Relaxed structures from a DFT study of the Σ83 (119)[1-10] symmetric tilt grain boundary in rock-salt MgO

They can include metastable forms and reference structures, such as a clean host or a free molecule. Learned potentials proposed many of the starting structures, and made any amorphous part.

One form of the boundary (64 Mg and 64 O atoms), relaxed in r2SCAN:
128
Lattice="2.9725 0 0 1.4863 13.5405 0 0 -3.0106 31.6676" pbc="T T T"
Mg 0.743 6.77 0
O 2.229 8.217 0.223
Mg 3.716 9.692 0.463
O 2.229 11.149 0.682
Mg 3.716 12.638 0.918
O 0.743 0.587 1.14
Mg 2.229 2.059 1.383
O 0.743 3.545 1.633
Mg 2.229 4.977 1.853
O 0.743 6.432 2.109
Mg 2.229 7.9 2.306
O 3.716 9.325 2.526
Mg 2.229 10.847 2.775
O 3.716 12.318 2.962
Mg 0.743 0.26 3.194
O 2.229 1.773 3.427
Mg 0.743 3.183 3.723
O 2.229 4.666 4.031
Mg 0.743 6.102 4.172
O 2.229 7.502 4.48
Mg 3.716 9.023 4.605
O 2.229 10.447 4.755
Mg 3.716 12.116 5.097
O 0.743 0.016 5.19
Mg 2.229 1.375 5.48
O 0.743 2.834 5.849
Mg 2.229 4.235 6.115
Mg 2.229 7.192 6.619
O 0.743 5.667 6.66
Mg 2.229 10.219 6.73
O 3.716 8.644 6.763
O 3.716 11.528 6.927
Mg 3.716 11.368 8.722
Mg 3.716 8.58 8.826
Mg 0.743 5.634 8.915
O 2.229 10.088 8.895
O 2.229 7.147 8.967
O 2.229 4.219 9.427
Mg 0.743 2.824 9.772
O 2.229 1.357 10.065
Mg 0.743 0.015 10.419
O 3.716 12.055 10.525
Mg 2.229 10.363 10.869
O 3.716 8.955 11.022
Mg 2.229 7.449 11.129
O 3.716 6.057 11.411
Mg 2.229 4.638 11.56
O 0.743 3.159 11.866
Mg 2.229 1.742 12.156
O 0.743 0.23 12.41
Mg 3.716 12.295 12.642
O 2.229 10.812 12.836
Mg 3.716 9.271 13.088
O 2.229 7.851 13.307
Mg 3.716 6.383 13.494
O 2.229 4.937 13.739
Mg 0.743 3.509 13.965
O 2.229 2.021 14.213
Mg 0.743 0.561 14.462
O 2.229 -0.933 14.685
Mg 2.229 11.127 14.918
O 3.716 9.66 15.144
Mg 2.229 8.164 15.379
O 3.716 6.722 15.61
Mg 2.229 5.265 15.834
O 0.743 3.807 16.058
Mg 2.229 2.366 16.289
O 0.743 0.87 16.524
Mg 2.229 -0.597 16.749
O 2.229 11.462 16.982
Mg 3.716 9.969 17.206
O 2.229 8.508 17.455
Mg 3.716 7.021 17.703
O 2.229 5.593 17.929
Mg 0.743 4.147 18.174
O 2.229 2.678 18.361
Mg 0.743 1.259 18.579
O 2.229 -0.282 18.832
Mg 0.743 -1.765 19.026
O 3.716 10.3 19.257
Mg 2.229 8.788 19.511
O 3.716 7.371 19.802
Mg 2.229 5.892 20.108
O 0.743 4.473 20.256
Mg 2.229 3.081 20.539
O 0.743 1.575 20.646
Mg 2.229 0.167 20.799
O 0.743 -1.525 21.142
Mg 3.716 10.514 21.249
O 2.229 9.173 21.602
Mg 3.716 7.705 21.895
O 2.229 6.311 22.241
O 2.229 3.383 22.701
O 2.229 0.442 22.773
Mg 0.743 1.95 22.841
Mg 3.716 4.895 22.753
Mg 0.743 -0.838 22.945
O 0.743 -0.999 24.74
Mg 2.229 0.311 24.938
O 0.743 1.886 24.905
Mg 2.229 3.338 25.048
O 3.716 4.863 25.008
Mg 2.229 6.294 25.552
O 3.716 7.696 25.819
Mg 2.229 9.155 26.188
O 3.716 10.514 26.477
Mg 0.743 -1.586 26.57
O 2.229 0.083 26.912
Mg 0.743 1.506 27.063
O 2.229 3.028 27.187
Mg 3.716 4.428 27.495
O 2.229 5.864 27.637
Mg 3.716 7.347 27.945
O 2.229 8.757 28.24
Mg 3.716 10.27 28.473
O 0.743 -1.788 28.706
Mg 2.229 -0.318 28.892
O 0.743 1.205 29.142
Mg 2.229 2.63 29.361
O 3.716 4.098 29.558
Mg 2.229 5.553 29.814
O 3.716 6.985 30.034
Mg 2.229 8.471 30.285
O 3.716 9.943 30.528
Mg 0.743 -2.108 30.749
O 2.229 -0.619 30.985
Mg 0.743 0.837 31.204
O 2.229 2.313 31.445

One form of the boundary (65 Mg and 65 O atoms), relaxed in r2SCAN:
130
Lattice="2.9725 0 0 1.4863 13.5405 0 -1.0507 1.8144 31.7787" pbc="T T T"
Mg 1.486 0 0
O 2.967 1.474 0.254
Mg 1.475 2.926 0.466
O 2.957 4.4 0.702
Mg 1.473 5.874 0.909
O 2.967 7.354 1.147
Mg 1.492 8.84 1.389
O 2.987 10.275 1.611
Mg 1.508 11.731 1.859
O 2.996 13.186 2.056
Mg 2.99 1.089 2.308
O 1.473 2.625 2.584
Mg 2.937 4.082 2.761
O 1.445 5.57 2.963
Mg 2.949 7.079 3.198
O 1.483 8.496 3.475
Mg 2.997 9.967 3.773
O 1.527 11.382 3.948
Mg 3.028 12.797 4.2
O 0.06 0.734 4.322
Mg 1.509 2.178 4.594
Mg 1.391 5.374 4.938
O 2.858 3.893 4.956
O 2.92 6.718 5.296
Mg 1.489 8.167 5.575
O 3.008 9.551 5.904
Mg 1.563 10.978 6.325
Mg 0.128 0.398 6.437
O 3.067 12.441 6.369
O 1.65 1.733 6.482
Mg 2.272 3.545 6.873
O 0.708 3.567 8.088
Mg 1.549 1.779 8.468
O 1.601 13.935 8.546
Mg 3.106 12.454 8.605
O 1.632 10.983 8.653
Mg 3.157 9.548 9.111
O 1.697 8.149 9.362
Mg 3.231 6.707 9.72
Mg 0.3 3.909 10.018
O 1.778 5.343 9.992
O 1.712 2.246 10.374
Mg 0.174 0.769 10.63
O 3.143 12.817 10.768
Mg 1.667 11.402 11.033
O 3.168 9.966 11.201
Mg 1.705 8.495 11.494
O 3.21 7.079 11.774
Mg 1.737 5.569 11.989
O 0.246 4.091 12.206
Mg 1.716 2.637 12.394
O 0.207 1.115 12.656
Mg 3.17 13.205 12.903
O 1.684 11.741 13.109
Mg 3.177 10.286 13.358
O 1.701 8.844 13.58
Mg 3.198 7.362 13.817
O 1.718 5.89 14.053
Mg 0.233 4.41 14.263
O 1.713 2.937 14.497
Mg 0.218 1.476 14.726
O 3.183 13.543 14.968
Mg 1.693 12.082 15.211
O 3.179 10.62 15.431
Mg 1.697 9.151 15.665
O 0.218 7.677 15.889
Mg 1.711 6.204 16.114
O 0.229 4.735 16.347
Mg 1.716 3.273 16.568
O 0.225 1.812 16.811
Mg 3.19 13.878 17.053
O 1.695 12.418 17.281
Mg 3.175 10.945 17.515
O 1.69 9.465 17.726
Mg 0.21 7.993 17.962
O 1.707 6.511 18.198
Mg 0.231 5.069 18.421
O 1.724 3.614 18.67
Mg 0.238 2.15 18.876
O 3.201 14.239 19.123
Mg 1.692 12.717 19.384
O 3.163 11.264 19.573
Mg 1.671 9.786 19.79
O 0.199 8.276 20.005
Mg 1.703 6.86 20.285
O 0.241 5.389 20.577
Mg 1.742 3.953 20.746
O 0.265 2.538 21.011
Mg 3.234 14.586 21.149
O 1.696 13.109 21.405
O 1.63 10.012 21.787
Mg 3.108 11.446 21.76
Mg 0.177 8.648 22.058
O 1.711 7.206 22.417
Mg 0.251 5.807 22.668
O 1.776 4.372 23.125
O 1.807 1.42 23.233
Mg 0.302 2.901 23.174
Mg 1.859 13.576 23.31
O 2.7 11.788 23.69
Mg 1.136 11.81 24.906
O 1.758 13.622 25.297
Mg 3.281 14.957 25.342
O 0.341 2.913 25.41
Mg 1.845 4.376 25.454
O 0.4 5.803 25.875
Mg 1.919 7.188 26.203
O 0.488 8.636 26.483
Mg 2.017 9.981 26.84
O 0.55 11.462 26.822
Mg 1.899 13.177 27.185
O 3.348 14.621 27.457
Mg 0.38 2.558 27.579
O 1.881 3.973 27.83
Mg 0.411 5.387 28.006
O 1.925 6.858 28.303
Mg 0.46 8.276 28.581
O 1.963 9.785 28.816
Mg 0.471 11.273 29.018
O 1.935 12.73 29.195
Mg 0.418 14.266 29.47
O 0.412 2.169 29.723
Mg 1.9 3.624 29.92
O 0.421 5.08 30.168
Mg 1.916 6.515 30.39
O 0.441 8.001 30.631
Mg 1.935 9.481 30.869
O 0.451 10.955 31.077
Mg 1.933 12.428 31.312
O 0.442 13.881 31.524

One form of the boundary (65 Mg and 65 O atoms), relaxed in r2SCAN:
130
Lattice="2.9725 0 0 1.4863 13.5405 0 0.611 0.8235 31.4908" pbc="T T T"
O 2.229 6.77 0
Mg 3.73 8.201 0.213
O 2.252 9.668 0.476
Mg 3.735 11.139 0.66
O 2.233 12.624 0.904
Mg 2.212 0.609 1.138
O 0.715 2.071 1.373
Mg 2.204 3.561 1.656
O 0.735 5.007 1.864
Mg 2.241 6.393 2.149
O 3.75 7.871 2.378
Mg 2.271 9.307 2.515
O 3.744 10.821 2.765
Mg 2.222 12.336 2.913
O 2.192 0.248 3.145
Mg 0.676 1.836 3.473
O 2.181 3.22 3.669
Mg 0.727 4.54 4.183
O 2.272 6.078 4.36
Mg 3.778 7.498 4.495
O 2.312 9.014 4.673
Mg 3.8 10.432 4.725
O 2.243 12.054 5.03
Mg 3.598 13.626 5.089
O 0.579 1.342 5.486
O 0.771 4.277 6.35
Mg 1.937 2.568 6.506
Mg 2.286 5.685 6.515
O 3.843 7.271 6.77
Mg 2.365 8.67 6.823
O 3.852 10.238 6.809
Mg 2.367 11.462 6.821
O 1.322 1.433 8.114
Mg 2.782 0.255 8.491
O 2.46 12.073 8.594
Mg 3.915 10.488 8.915
O 2.429 9.037 8.952
Mg 3.939 7.51 9.156
O 2.48 6.129 9.424
Mg 1.051 4.704 9.774
Mg 1.147 1.945 10.12
O 2.585 3.345 10.056
O 2.601 0.343 10.465
Mg 2.557 12.434 10.691
O 3.982 10.893 10.873
Mg 2.482 9.395 11.135
O 3.976 7.968 11.314
Mg 2.511 6.508 11.578
O 1.048 5.091 11.848
Mg 2.56 3.601 12.075
O 1.083 2.139 12.304
Mg 2.565 0.692 12.5
O 2.543 12.715 12.735
Mg 4.01 11.253 12.974
O 2.512 9.775 13.186
Mg 4.001 8.308 13.44
O 2.524 6.864 13.669
Mg 1.051 5.391 13.904
O 2.547 3.928 14.148
Mg 1.064 2.453 14.366
O 2.545 0.982 14.595
Mg 2.535 13.058 14.815
O 4.013 11.58 15.04
Mg 2.523 10.115 15.281
O 4.013 8.647 15.508
Mg 2.535 7.182 15.745
O 1.057 5.717 15.983
Mg 2.547 4.249 16.21
O 1.057 2.784 16.451
Mg 2.534 1.306 16.676
O 2.525 13.382 16.896
Mg 4.006 11.911 17.125
O 2.523 10.436 17.343
Mg 4.019 8.972 17.586
O 2.546 7.5 17.821
Mg 1.069 6.056 18.051
O 2.558 4.589 18.304
Mg 1.06 3.111 18.517
O 2.527 1.649 18.756
Mg 2.505 13.672 18.991
O 3.987 12.225 19.186
Mg 2.51 10.763 19.416
O 4.022 9.272 19.643
Mg 2.558 7.856 19.913
O 1.094 6.396 20.177
Mg 2.587 4.969 20.356
O 1.088 3.471 20.617
Mg 2.513 1.93 20.8
O 2.469 14.021 21.026
O 2.485 11.019 21.434
Mg 3.923 12.419 21.371
Mg 4.019 9.66 21.717
O 2.59 8.235 22.067
Mg 1.13 6.854 22.335
O 2.64 5.327 22.539
Mg 1.155 3.876 22.576
O 2.61 2.291 22.896
Mg 2.287 14.109 23
O 3.748 12.931 23.377
Mg 2.703 2.902 24.67
O 1.218 4.126 24.682
Mg 2.705 5.694 24.668
O 1.227 7.093 24.721
Mg 2.783 8.679 24.975
Mg 3.133 11.796 24.984
O 4.299 10.087 25.14
O 4.491 13.021 26.005
Mg 1.472 0.738 26.402
O 2.827 2.31 26.461
Mg 1.269 3.932 26.766
O 2.757 5.35 26.818
Mg 1.292 6.866 26.996
O 2.798 8.286 27.131
Mg 4.343 9.824 27.308
O 2.888 11.144 27.822
Mg 4.394 12.528 28.018
O 2.878 14.116 28.346
Mg 2.848 2.028 28.578
O 1.326 3.543 28.726
Mg 2.798 5.057 28.976
O 1.319 6.493 29.113
Mg 2.829 7.971 29.342
O 4.335 9.357 29.627
Mg 2.866 10.803 29.835
O 4.354 12.293 30.118
Mg 2.858 13.755 30.353
O 2.837 1.74 30.587
Mg 1.335 3.225 30.831
O 2.818 4.696 31.015
Mg 1.34 6.163 31.278
